Relaxed surfaces of Li3Ni4Si2 (P-3m1)

Miller indices refer to the conventional cell with roughly a = 3.9 Å, c = 7.4 Å. A slab's termination, or an adsorbate's site, needn't be the most stable one. Unless it was free, the lattice is the bulk crystal's, which may come from another functional.

A (0001) slab (6 Li, 8 Ni and 4 Si atoms), relaxed in r2SCAN:
18
Lattice="3.8657 0 0 -1.9329 3.3478 0 0 0 28.1327" pbc="T T F"
Li 1.933 1.116 6.935
Ni 0 0 8.225
Si 0 2.232 8.68
Ni 1.933 1.116 9.534
Li 0 0 10.415
Ni 0 2.232 11.126
Si 1.933 1.116 11.916
Ni 0 0 12.673
Li 0 2.232 13.639
Li 1.933 1.116 14.494
Ni 0 0 15.46
Si 0 2.232 16.217
Ni 1.933 1.116 17.007
Li 0 0 17.718
Ni 0 2.232 18.599
Si 1.933 1.116 19.453
Ni 0 0 19.907
Li 0 2.232 21.198
